Relaxed surfaces of Ba2Nb15O32 (R-3)

Miller indices refer to the conventional cell with roughly a = 7.9 Å, c = 35.9 Å. A slab's termination, or an adsorbate's site, needn't be the most stable one. Unless it was free, the lattice is the bulk crystal's, which may come from another functional.

A (0001) slab (4 Ba, 30 Nb and 64 O atoms, net moment 2 μB), relaxed in r2SCAN:
98
Lattice="7.8041 0 0 0 13.517 0 0 0 27.6665" pbc="T T F"
Nb 0.015 0.043 8.461
O 6.026 0.175 8.914
O 1.034 1.458 8.913
O 0.774 11.94 8.892
O 4.571 4.986 9.004
O 2.043 7.107 9.015
O 5.14 8.195 8.993
Ba 0.028 8.909 9.139
Ba 3.847 2.382 9.194
O 6.632 3.238 9.405
O 1.662 4.114 9.386
O 7.337 6.107 9.373
O 2.769 10.041 9.392
O 5.555 10.901 9.399
O 3.394 12.904 9.394
Nb 5.919 5.053 10.117
Nb 1.411 5.907 10.117
Nb 4.428 9.304 10.126
Nb 2.243 11.685 10.348
Nb 5.145 12.484 10.318
Nb 0.405 2.967 10.428
O 3.887 11.344 11.342
O 4.591 0.715 11.404
O 2.223 2.414 11.412
O 4.899 3.617 11.427
O 0.018 4.48 11.375
O 0.674 7.466 11.416
O 6.116 9.202 11.409
O 0.979 10.391 11.381
O 7.401 1.567 11.582
O 2.746 5.601 11.582
O 5.484 6.337 11.575
O 3.479 8.341 11.567
O 6.617 12.377 11.567
O 1.576 13.057 11.578
Nb 2.978 0.928 12.667
Nb 5.508 2.115 12.658
Nb 3.227 3.725 12.668
Nb 6.879 7.679 12.666
Nb 1.615 8.868 12.67
Nb 7.105 10.468 12.666
Nb 0.002 0.012 12.83
Nb 3.907 6.753 12.764
O 6.228 0.485 13.832
O 1.209 1.126 13.833
O 6.595 3.379 13.833
O 1.576 4.021 13.835
O 4.262 5.148 13.826
O 7.439 6.118 13.848
O 2.327 7.259 13.819
O 5.117 7.869 13.828
O 2.688 10.153 13.839
O 5.477 10.764 13.848
O 0.365 11.905 13.819
O 3.542 12.875 13.84
Nb 7.802 4.493 14.836
Nb 3.897 11.27 14.902
Nb 4.577 0.781 14.998
Nb 2.296 2.391 15.009
Nb 4.826 3.577 15
Nb 0.699 7.554 15
Nb 6.189 9.155 14.996
Nb 0.925 10.344 15.001
O 0.403 2.939 16.085
O 6.228 4.965 16.088
O 1.187 5.646 16.1
O 4.325 9.682 16.1
O 2.32 11.685 16.092
O 5.058 12.422 16.084
O 2.905 0.889 16.239
O 7.787 0.025 16.291
O 5.581 2.091 16.255
O 3.213 3.791 16.262
O 3.918 6.678 16.324
O 6.825 7.631 16.285
O 1.688 8.821 16.257
O 7.13 10.557 16.25
Nb 7.399 1.539 17.238
Nb 2.659 5.538 17.348
Nb 5.561 6.338 17.319
Nb 3.376 8.718 17.541
Nb 6.393 12.116 17.549
Nb 1.885 12.97 17.549
O 6.142 0.392 18.28
O 1.172 1.268 18.262
O 4.41 5.119 18.273
O 2.25 7.122 18.267
O 5.035 7.981 18.275
O 0.467 11.916 18.293
Ba 3.957 2.124 18.472
Ba 7.776 9.113 18.527
O 2.664 9.827 18.673
O 5.761 10.916 18.652
O 3.233 13.037 18.662
O 6.77 3.048 18.753
O 1.778 4.331 18.753
O 7.03 6.083 18.775
Nb 7.789 4.463 19.206

A (0001) slab with F added as an adsorbate (4 Ba, 1 F, 30 Nb and 64 O atoms, net moment 1 μB), relaxed in r2SCAN with the first 55 atoms held:
99
Lattice="7.8041 0 0 0 13.517 0 0 0 27.6665" pbc="T T F"
Nb 0.015 0.043 7.211
O 0.774 11.94 7.642
O 6.026 0.175 7.664
O 1.034 1.458 7.663
O 5.14 8.195 7.743
O 4.571 4.986 7.754
O 2.043 7.107 7.765
Ba 3.847 2.382 7.944
Ba 0.028 8.909 7.889
O 1.662 4.114 8.136
O 7.337 6.107 8.123
O 2.769 10.041 8.142
O 5.555 10.901 8.149
O 3.394 12.904 8.144
O 6.632 3.238 8.155
Nb 5.919 5.053 8.867
Nb 1.411 5.907 8.867
Nb 4.428 9.304 8.876
Nb 2.243 11.685 9.098
Nb 5.145 12.484 9.068
Nb 0.405 2.967 9.178
O 0.018 4.48 10.125
O 0.979 10.391 10.131
O 3.887 11.344 10.092
O 4.591 0.715 10.154
O 2.223 2.414 10.162
O 4.899 3.617 10.177
O 0.674 7.466 10.166
O 6.116 9.202 10.159
O 7.401 1.567 10.332
O 2.746 5.601 10.332
O 5.484 6.337 10.325
O 3.479 8.341 10.317
O 6.617 12.377 10.317
O 1.576 13.057 10.328
Nb 2.978 0.928 11.417
Nb 5.508 2.115 11.408
Nb 3.227 3.725 11.418
Nb 6.879 7.679 11.416
Nb 1.615 8.868 11.42
Nb 7.105 10.468 11.416
Nb 3.907 6.753 11.514
Nb 0.002 0.012 11.58
O 6.228 0.485 12.582
O 1.209 1.126 12.583
O 6.595 3.379 12.583
O 1.576 4.021 12.585
O 4.262 5.148 12.576
O 7.439 6.118 12.598
O 2.327 7.259 12.569
O 5.117 7.869 12.578
O 2.688 10.153 12.589
O 5.477 10.764 12.598
O 0.365 11.905 12.569
O 3.542 12.875 12.59
Nb 7.802 4.493 13.585
Nb 4.578 0.781 13.749
Nb 6.189 9.155 13.748
Nb 3.897 11.27 13.651
Nb 2.296 2.391 13.758
Nb 4.825 3.577 13.75
Nb 0.697 7.554 13.75
Nb 0.925 10.344 13.752
O 0.405 2.94 14.829
O 6.225 4.962 14.832
O 1.186 5.649 14.843
O 4.325 9.681 14.85
O 2.32 11.685 14.841
O 5.06 12.423 14.834
O 7.791 0.032 15.036
O 2.906 0.888 14.989
O 5.582 2.093 15.006
O 3.21 3.788 15.016
O 6.823 7.627 15.036
O 1.689 8.82 15.008
O 7.13 10.559 15
O 3.911 6.67 15.07
Nb 7.408 1.543 15.985
Nb 2.646 5.537 16.101
Nb 5.553 6.328 16.061
Nb 3.378 8.717 16.289
Nb 6.394 12.121 16.299
Nb 1.888 12.97 16.298
O 6.151 0.402 17.03
O 1.177 1.267 17.011
O 4.395 5.117 17.025
O 2.249 7.122 17.017
O 5.038 7.97 17.022
O 0.467 11.918 17.04
Ba 3.964 2.117 17.228
Ba 7.777 9.118 17.283
O 2.669 9.828 17.419
O 5.759 10.92 17.398
O 3.24 13.032 17.406
O 6.798 3.089 17.484
O 1.706 4.34 17.48
O 7.047 6.028 17.494
Nb 7.776 4.461 18.108
F 7.758 4.448 19.984

A (01-12) slab (4 Ba, 30 Nb and 64 O atoms, net moment 1.9 μB), relaxed in r2SCAN:
98
Lattice="7.8041 0 0 0 12.6931 0 0 0 28.7388" pbc="T T F"
O 3.959 0.885 8.227
O 0.55 8.232 8.326
O 0.424 4.856 8.474
O 6.336 10.012 8.462
O 5.201 7.183 8.719
O 0.996 2.007 9.177
Nb 6.598 8.463 9.225
Nb 7.329 3.36 9.272
O 5.579 4.45 9.442
O 2.979 9.982 9.381
O 2.507 6.84 9.48
Nb 4.19 5.765 9.597
Nb 1.816 8.621 9.678
Ba 0.12 11.978 9.684
Nb 4.546 0.757 9.834
O 6.242 1.611 10.037
O 2.832 4.326 10.064
Nb 1.035 5.398 10.237
O 4.972 11.665 10.284
O 7.273 6.701 10.584
O 0.302 9.316 10.564
Nb 1.655 2.762 10.853
O 5.484 9.026 10.88
O 3.408 1.579 11.104
Nb 4.119 10.197 11.252
Nb 6.328 5.069 11.385
O 4.507 6.289 11.365
O 2.352 11.478 11.522
O 2.851 8.658 11.673
O 0.705 1.102 11.843
Nb 6.928 2.364 11.98
O 5.15 3.51 12.184
O 1.768 6.115 12.258
O 7.389 11.449 12.39
O 5.496 0.895 12.877
O 2.349 3.322 12.877
Nb 0.704 4.5 12.945
Nb 3.392 7.072 12.895
Nb 3.918 2.279 13.016
Ba 7.615 8.518 13.029
O 4.715 10.758 12.977
Nb 1.431 12.145 12.95
O 6.808 5.7 13.324
O 2.751 0.671 13.668
O 4.991 7.795 13.769
Nb 6.124 11.998 13.779
O 7.417 2.894 13.867
O 3.94 5.499 14.129
O 1.614 10.655 14.175
O 2.288 7.534 14.563
O 7.766 12.69 14.61
O 4.289 2.602 14.872
Nb 5.582 6.191 14.96
O 6.715 10.394 14.97
O 1.151 4.825 15.071
O 4.898 12.489 15.415
Nb 7.788 3.217 15.723
Ba 4.091 9.671 15.71
Nb 3.198 0.995 15.794
Nb 2.471 6.044 15.788
O 6.991 7.431 15.762
Nb 0.51 11.117 15.843
O 1.553 2.173 15.861
O 6.21 4.601 15.862
O 4.317 6.74 16.349
O 2.134 12.074 16.481
O 6.556 1.986 16.555
Nb 4.778 3.132 16.759
O 3.197 4.394 16.896
O 1.051 9.531 17.066
O 1.55 6.711 17.216
Nb 5.378 0.427 17.354
O 7.199 11.9 17.373
Nb 7.587 7.992 17.487
O 0.494 3.917 17.635
Nb 2.247 2.734 17.886
O 6.222 9.163 17.859
O 3.6 8.873 18.175
O 4.433 11.488 18.155
Nb 2.867 0.098 18.502
O 6.734 6.524 18.455
O 1.07 1.17 18.675
O 5.464 3.884 18.702
Nb 7.16 4.739 18.905
Ba 3.782 6.211 19.054
Nb 2.086 9.568 19.061
Nb 7.516 12.424 19.142
O 6.127 1.046 19.297
O 1.395 11.349 19.259
O 0.923 8.207 19.358
Nb 4.377 2.136 19.467
Nb 5.108 9.726 19.513
O 2.906 3.489 19.562
O 6.506 11.006 20.019
O 3.478 0.64 20.264
O 5.37 8.177 20.277
O 3.352 9.957 20.413
O 7.747 4.611 20.512

A (10-14) slab (4 Ba, 30 Nb and 64 O atoms, net moment 2 μB), relaxed in r2SCAN with the first 40 atoms held:
98
Lattice="7.8041 0 0 0 14.9003 0 0 0 28.3737" pbc="T T F"
O 0.739 0.351 11.975
Nb 0.664 7.821 11.952
Nb 2.569 10.957 12.156
Nb 1.6 5.161 12.331
O 1.643 12.598 12.263
O 5.112 6.676 12.376
O 5.506 1.281 12.741
O 6.108 3.935 12.802
O 1.161 9.792 12.805
O 2.307 7.079 12.907
Nb 6.868 5.856 13.246
Nb 4.336 2.896 13.273
O 6.9 13.372 13.282
O 2.762 1.767 13.381
O 3.469 4.627 13.37
O 6.21 10.245 13.402
O 7.419 7.742 13.798
Nb 3.902 6.588 13.879
Ba 3.902 14.009 13.901
O 0.667 5.013 14.221
O 3.235 11.076 14.152
Ba 0 2.08 14.473
Nb 0 9.501 14.495
O 4.287 8.347 14.576
O 5.496 5.844 14.972
O 0.433 11.462 15.003
O 1.14 14.322 14.993
O 4.806 2.717 15.091
Nb 4.838 10.233 15.127
Nb 7.37 13.193 15.101
O 1.595 9.01 15.466
O 2.741 6.297 15.569
O 5.598 12.154 15.572
O 6.2 14.808 15.633
O 6.594 9.413 15.997
Nb 2.302 10.928 16.043
O 2.259 3.491 16.111
Nb 1.333 5.132 16.217
O 3.163 0.838 16.399
Nb 3.238 8.268 16.422
O 3.234 5.336 7.701
O 2.663 9.455 7.951
Ba 0.008 9.728 8.814
O 7.188 7.177 8.869
O 0.356 4.33 9.209
Nb 3.909 5.689 9.256
O 4.385 7.539 9.512
Nb 3.386 9.284 9.539
O 5.091 10.253 9.615
Nb 0.853 6.131 9.675
O 5.534 4.988 9.969
O 6.342 2.286 10.1
O 1.747 8.088 10.212
O 2.204 10.739 10.298
O 3.395 0.436 10.584
O 2.64 5.313 10.577
Nb 6.254 6.906 10.636
O 6.322 14.391 10.678
Nb 5.273 1.087 10.866
Nb 7.157 4.185 10.863
O 7.109 11.75 10.935
O 6.823 8.822 11.159
O 3.925 2.736 11.337
Nb 2.15 1.605 11.518
Nb 5.594 10.584 11.548
Nb 7.734 13.459 11.65
O 1.015 3.196 11.796
O 3.938 9.502 11.778
O 4.395 11.996 11.959
O 7.311 4.093 16.415
O 7.768 6.587 16.596
O 2.887 12.893 16.577
Nb 3.972 2.63 16.724
Nb 6.112 5.505 16.826
Nb 1.752 14.484 16.856
O 7.781 13.353 17.036
O 4.884 7.267 17.215
O 4.597 4.339 17.439
Nb 6.433 0.101 17.508
Nb 4.549 11.904 17.51
O 5.384 1.698 17.696
Nb 5.452 9.183 17.738
O 0.507 0.752 17.79
O 1.262 10.776 17.796
O 1.698 5.35 18.076
O 2.155 8.001 18.162
O 5.364 13.804 18.274
O 6.172 11.102 18.405
Nb 3.049 9.958 18.698
O 6.615 5.836 18.759
Nb 0.516 6.806 18.835
O 7.321 8.55 18.862
Nb 7.797 10.4 19.118
O 3.546 11.76 19.165
O 4.518 8.912 19.505
Ba 3.894 6.361 19.56
O 1.239 6.634 20.422
O 0.668 10.753 20.673

A (0001) slab (2 Ba, 15 Nb and 32 O atoms, net moment 1 μB), relaxed in r2SCAN with the first 21 atoms held:
49
Lattice="7.8041 0 0 -3.902 6.7585 0 0 0 26.6566" pbc="T T F"
O 0 4.506 11.292
O 4.569 0.679 11.398
O 2.206 2.462 11.398
O 4.931 3.617 11.398
O -0.433 1.59 11.606
O 2.741 5.589 11.606
O -2.308 6.338 11.606
Nb 2.966 0.946 12.659
Nb 5.502 2.095 12.659
Nb 3.238 3.717 12.659
Nb 0 0 12.86
O 6.209 0.476 13.839
O 1.21 1.143 13.839
O -1.21 3.363 13.828
O 1.595 4.029 13.828
O 4.287 5.139 13.839
O -0.385 6.125 13.828
Nb 0 4.506 14.807
Nb 4.566 0.789 15.007
Nb 2.302 2.41 15.007
Nb 4.838 3.56 15.007
Nb 0 0 8.502
O 5.969 0.145 8.831
O 1.043 1.517 8.831
O 4.694 5.097 8.831
Ba 3.902 2.253 9.212
O -1.161 3.237 9.408
O 1.679 4.135 9.408
O -0.518 6.145 9.408
Nb 0.426 2.735 10.318
Nb -1.747 5.022 10.318
Nb 1.321 5.76 10.318
O 0.472 2.916 15.962
O -1.613 4.892 15.962
O 1.141 5.709 15.962
O 2.912 0.937 16.146
O 5.536 2.053 16.146
O 3.258 3.768 16.146
O 0 0 16.401
Nb -0.415 1.798 17.511
Nb 2.552 5.5 17.511
Nb -2.137 6.219 17.511
O 6.111 0.403 18.327
O 1.195 1.265 18.327
O 4.4 5.091 18.327
O -1.242 2.993 18.503
O 1.931 4.187 18.503
O -0.69 6.337 18.503
Ba 3.902 2.253 18.683

A (10-11) slab (4 Ba, 30 Nb and 64 O atoms, net moment 2 μB), relaxed in r2SCAN with the first 44 atoms held:
98
Lattice="7.8041 0 0 -3.902 12.0785 0 0 0 30.3825" pbc="T T F"
Nb 4.566 6.835 12.162
Nb 2.966 4.499 12.445
O 0.904 0.867 12.698
O -1.595 5.745 12.686
O 0 8.326 12.681
O 4.569 3.31 12.942
Nb 1.767 9.411 13.004
O 3.163 10.681 13.031
Nb 0 4.873 13.337
Nb -1.333 9.551 13.742
O 3.517 5.942 13.779
O 5.063 8.22 13.804
O 0.464 10.557 13.87
O 6.161 1.106 13.955
O 1.594 3.719 13.984
Nb 0 0 14.262
O 2.308 8.359 14.54
O -2.259 10.973 14.569
O 3.438 1.521 14.654
O -1.161 3.859 14.72
O 0.385 6.136 14.745
Nb 5.235 2.527 14.782
Nb 3.902 7.206 15.187
O 0.739 1.398 15.493
Nb 2.135 2.667 15.52
O -0.667 8.768 15.582
O 3.902 3.753 15.843
O 5.497 6.333 15.837
O 2.998 11.211 15.826
Nb 0.936 7.579 16.079
Nb -0.664 5.243 16.362
O 2.692 6.457 16.492
O 4.335 8.734 16.516
O 5.506 1.89 16.593
O 1.029 4.023 16.696
Ba 0 11.506 16.664
Nb -1.6 7.793 17.208
O 1.696 9.101 17.333
O 2.762 2.039 17.383
Nb 3.468 10.241 17.375
Nb 4.336 3.098 17.789
O 6.108 4.238 17.83
O -2.762 11.3 17.78
Nb 1.6 5.546 17.956
O -1.333 6.787 7.679
O 4.273 4.913 8.209
Nb -0.092 6.185 8.834
O 1.562 5.18 9.03
O 3.318 7.652 9.095
Nb 4.766 6.424 9.221
O -1.201 10.05 9.327
Nb 3.205 4.079 9.672
O -1.22 5.196 9.874
O 0.533 7.643 9.861
O 1.547 0.796 10.008
O 4.785 2.913 10.108
Ba 3.978 10.394 10.17
Nb 2.336 6.58 10.563
O 6.7 0.802 10.72
O -2.142 7.799 10.723
Nb -0.536 9.155 10.684
Nb 0.429 1.703 11.105
O 1.122 10.107 11.149
O 2.147 3.114 11.161
Nb 5.496 4.239 11.318
Ba 4.031 0.715 11.518
O 2.907 8.082 11.867
O -0.468 3.412 11.986
O 1.204 5.674 12.043
O -1.665 10.236 11.978
Ba -0.041 1.811 18.17
O -1.039 9.323 18.547
O 2.339 11.558 18.604
O 3.42 4.527 18.739
O 5.117 6.868 18.706
Nb 0.628 8.085 18.94
Nb -0.927 5.831 19.119
O 3.864 9.534 19.203
O 4.729 2.125 19.425
O 2.316 7.016 19.384
O 0.757 4.526 19.571
Nb -2.251 10.621 19.633
Nb 3.822 6.019 19.911
O -0.984 11.973 20
O -0.327 7.154 20.386
Nb 2.531 10.819 20.363
O 1.424 9.418 20.465
O -0.497 2.581 20.686
O 5.477 5.045 20.748
Nb 4.001 1.264 20.949
O -3.506 10.984 21.139
Nb 1.358 3.866 21.301
O 5.347 0.016 21.371
O 2.314 2.258 21.358
O 2.704 5.082 21.409
Nb 6.209 3.583 21.719
O 4.881 2.526 22.385
O -0.005 4.191 22.646

A (01-15) slab (6 Ba, 45 Nb and 96 O atoms, net moment 4.5 μB), relaxed in r2SCAN with the first 61 atoms held:
147
Lattice="7.8041 0 0 3.902 16.3614 0 0 0 30.2852" pbc="T T F"
O 5.112 12.149 12.098
O 2.741 8.938 12.238
O 4.366 1.832 12.277
O 6.664 5.713 12.317
Nb 3.902 10.653 12.253
O 4.335 14.981 12.343
O 10.111 11.69 12.582
Ba 3.902 4.686 12.802
O 7.804 7.965 12.808
O 1.643 1.508 13.022
O 9.5 14.532 13.118
Nb 8.468 12.753 13.16
Nb 8.238 6.002 13.413
O 7.419 10.919 13.379
O 8.708 4.179 13.53
O 4.931 7.43 13.525
Nb 7.804 2.402 13.74
O 6.9 0.626 13.95
O 6.775 13.736 13.955
O 4.287 10.248 14.101
Nb 11.272 15.164 14.067
Nb 3.238 8.413 14.321
O 2.206 6.635 14.363
O 6.161 3.297 14.459
Ba 3.902 0.119 14.679
O 3.902 13.202 14.673
O 9.399 9.476 14.899
O 7.371 6.185 15.138
O 3.438 2.973 15.204
Nb 7.804 10.514 15.228
O 8.965 12.229 15.242
O 5.042 15.453 15.164
O 6.594 9.017 15.383
Nb 5.502 7.297 15.497
O 0.739 2.22 15.594
O 4.569 5.407 15.656
Nb 5.669 13.574 15.742
O 10.102 14.9 15.747
O 6.21 11.713 15.786
Nb 5.235 3.457 16.095
Nb 4.838 10.008 16.052
Nb 2.966 6.506 16.331
Nb 10.373 13.057 16.287
O 5.506 1.614 16.636
Nb 2.135 2.939 16.64
O 1.594 4.801 16.597
O 3.235 11.106 16.726
O 7.065 14.294 16.789
Nb 2.302 9.217 16.885
O 9.014 7.496 17
O 6.643 4.285 17.14
O 2.762 1.06 17.219
Nb 7.804 6 17.155
O 8.237 10.328 17.244
O 4.366 13.54 17.179
O 6.209 7.037 17.483
Ba 7.804 0.033 17.704
O 3.902 3.312 17.71
O 9.447 13.216 17.924
O 5.598 9.879 18.02
Nb 4.566 8.1 18.062
O 3.885 11.102 7.345
O 1.876 2.558 8.151
O 5.693 5.965 8.235
O 4.77 8.534 8.31
Ba 8.075 9.489 8.255
O 11.561 15.808 8.483
Nb 0.506 1.278 8.593
O 3.016 5.225 8.709
O 8.694 11.925 8.688
Nb 4.483 10.362 8.78
O 6.785 2.259 9.033
Nb 4.274 6.723 8.951
O 8.114 14.81 9.212
O 6.158 11.143 9.314
Nb 3.2 3.397 9.374
O 2.267 7.964 9.434
Nb 7.225 13.136 9.384
O 3.853 1.542 9.762
Ba 7.478 4.839 9.939
O 5.449 14.042 9.951
O 4.911 3.785 10.234
O 3.335 10.769 10.219
O 1.219 0.565 10.26
O 7.394 7.641 10.287
Nb 3.879 15.108 10.267
O 10.492 13.64 10.388
Nb 9.359 11.937 10.575
O 4.695 6.734 10.745
O 6.223 0.023 10.794
Nb 5.673 1.882 10.789
O 8.464 10.03 10.77
O 2.188 3.336 10.886
Nb 9.246 8.051 11.096
Nb 8.735 14.65 11.076
Nb 2.662 1.205 11.504
O 5.428 9.447 11.542
Nb 6.865 11.15 11.454
O 1.61 6.242 11.701
O 7.014 2.613 11.875
Nb 6.128 7.663 11.87
O 7.118 15.719 11.854
Nb 6.203 13.84 11.962
Nb 4.323 1.397 18.271
O 3.577 6.325 18.323
O 1.136 2.778 18.569
Nb 7.847 14.15 18.616
O 8.701 15.913 18.559
O 2.888 9.077 18.844
O 6.794 12.378 18.795
O 8.2 5.638 18.989
Nb 7.351 10.635 18.951
O 6.156 1.933 19.224
Nb 7.203 3.751 19.204
O 6.139 15.142 19.254
O 7.818 8.408 19.454
Ba 4.08 11.882 19.785
O 5.531 4.763 19.867
O 8.956 10.751 19.933
O 3.465 1.662 20.124
O 5.137 7.594 20.194
O 11.255 14.928 20.327
Nb 4.009 5.952 20.433
O 8.415 13.864 20.443
O 2.665 4.467 20.51
O 6.252 10.156 20.591
Nb 1.494 2.8 20.659
Nb 9.831 9.109 20.73
Nb 8.76 5.511 20.794
O 2.409 7.12 20.851
Nb 6.812 8.377 20.944
O 0.679 0.849 20.967
Nb 5.432 15.191 20.964
Nb 6.774 1.804 21.109
O 3.336 9.942 21.515
O 5.392 13.529 21.494
Nb 9.737 14.759 21.463
Nb 6.349 4.478 21.681
O 7.226 6.39 21.701
Nb 3.784 1.359 21.955
O 8.35 8.877 21.985
O 5.568 0.221 22.074
O 4.602 5.617 22.12
O 6.846 15.987 22.056
O 5.342 2.727 22.185
O 2.463 2.425 22.562
O 10.253 13.754 22.751

A (10-17) slab (6 Ba, 45 Nb and 96 O atoms, net moment 4.9 μB), relaxed in r2SCAN:
147
Lattice="7.8041 0 0 -3.902 19.7358 0 0 0 28.5733" pbc="T T F"
O 2.458 4.919 7.802
O 2.714 16.617 7.955
Nb 3.235 6.816 8.32
Ba 0.083 17.177 8.688
O -0.372 3.241 8.832
O 5.09 6.072 8.795
O 1.315 9.673 8.826
O -1.487 9.867 8.864
O 2.379 13.508 8.868
Nb 1.453 3.951 8.992
O 0.066 5.685 8.956
O 2.466 2.369 9.22
Nb 5.365 8.168 9.224
O -2.684 17.769 9.33
O -0.567 14.737 9.381
Nb 6.161 4.567 9.467
Nb 3.468 16.714 9.528
O 3.711 11.129 9.644
Nb 3.086 9.313 9.739
O 4.813 3.357 9.91
O 4.376 15.021 9.874
O 2.247 18.457 9.885
O 2.18 7.228 9.965
Nb -0.03 10.09 10.006
Nb 3.706 13.009 10.01
O -0.717 19.67 10.23
O 0.295 11.963 10.301
O -0.511 8.009 10.413
Nb 0.907 13.967 10.4
O 1.753 15.905 10.479
Nb 3.733 1.702 10.553
O 1.676 4.626 10.724
Nb 0.534 6.497 10.706
O 4.535 8.524 11.012
O -2.288 12.939 10.987
O 0.472 0.365 11.119
Nb -1.595 14.865 11.14
Nb -2.256 18.568 11.115
O 5.502 1.153 11.211
O 6.64 5.16 11.159
O -0.957 16.899 11.179
O 1.619 9.587 11.406
O 2.673 13.262 11.522
Nb 2.57 19.259 11.524
O 3.947 17.642 11.624
O -1.193 10.26 11.821
O 2.912 2.224 12.098
Nb -0.694 12.407 12.125
Nb 0.703 16.128 12.205
Ba 3.787 5.87 12.441
O 1.223 18.284 12.54
O 0.912 6.561 12.595
Ba 0.055 2.885 12.686
Nb 5.313 9.244 12.805
O 3.91 10.948 12.754
O -2.716 15.174 12.874
O -1.566 18.882 12.945
O 6.163 7.652 13.223
Nb 2.064 9.875 13.225
O 1.012 11.651 13.236
Nb 1.564 13.652 13.227
O 2.33 15.617 13.299
O 3.463 8.49 13.432
O 7.146 0.191 13.521
O 5.013 3.467 13.496
O -1.71 12.597 13.945
Nb -0.952 14.557 13.916
O 2.278 4.113 14.011
O -0.376 16.524 14.011
Nb 3.518 2.425 14.091
O 4.339 0.726 14.202
O 0.751 8.948 14.159
Nb -0.036 18.396 14.189
Nb 0 7.069 14.287
O -0.751 5.191 14.415
O 3.465 13.412 14.371
Nb 3.938 15.479 14.384
Nb 4.286 11.714 14.482
O 1.71 1.542 14.628
O 5.526 10.025 14.563
O 4.279 17.351 14.562
Nb -2.95 19.318 14.657
O 4.341 5.648 15.141
O 2.791 10.672 15.078
O 0.658 13.948 15.052
Nb 6.24 0.487 15.347
O 6.792 2.488 15.337
Nb 5.74 4.264 15.348
O 1.572 18.258 15.274
O 1.642 6.487 15.35
O -2.336 14.993 15.628
O -1.186 18.7 15.7
O 3.895 3.19 15.819
Nb 2.491 4.894 15.769
Ba -0.055 11.254 15.887
O -0.912 7.577 15.979
O 2.679 15.591 16.034
Ba 4.017 8.269 16.132
Nb 0.694 1.732 16.449
Nb 3.199 17.746 16.368
O 4.892 11.915 16.476
O 1.193 3.879 16.752
O -0.045 16.232 16.949
Nb 1.332 14.615 17.049
O 5.131 0.877 17.051
O 6.185 4.552 17.168
O 1.164 8.978 17.414
O 2.303 12.986 17.363
O -2.945 16.976 17.394
Nb -2.307 19.009 17.433
O -0.472 13.773 17.454
Nb -1.646 15.307 17.458
O 2.288 1.2 17.586
O 3.27 5.615 17.561
O -1.676 9.513 17.849
Nb -0.534 7.642 17.867
Nb 4.071 12.437 18.02
O 2.149 17.97 18.095
Nb 6.897 0.172 18.174
O 0.511 6.129 18.161
O -0.295 2.176 18.273
O 4.619 14.205 18.343
Nb 4.099 1.13 18.564
Nb 0.03 4.049 18.567
O 5.624 6.911 18.608
O 2.992 10.782 18.664
O 1.655 15.417 18.688
O -0.474 18.854 18.7
Nb 4.718 4.826 18.834
O 4.093 3.01 18.929
Nb 0.434 17.161 19.045
Nb 1.643 9.572 19.106
O -1.218 16.106 19.243
O -3.335 19.138 19.192
Nb 2.439 5.97 19.35
O 5.338 11.77 19.354
O -0.066 8.454 19.617
Nb -1.453 10.188 19.581
O 5.425 0.631 19.706
O 1.487 4.272 19.709
O 6.489 4.465 19.747
O 0.372 10.898 19.742
O 2.714 8.067 19.779
Ba 3.819 16.698 19.885
Nb 4.569 7.322 20.253
O 1.188 17.258 20.618
O 5.346 9.22 20.771
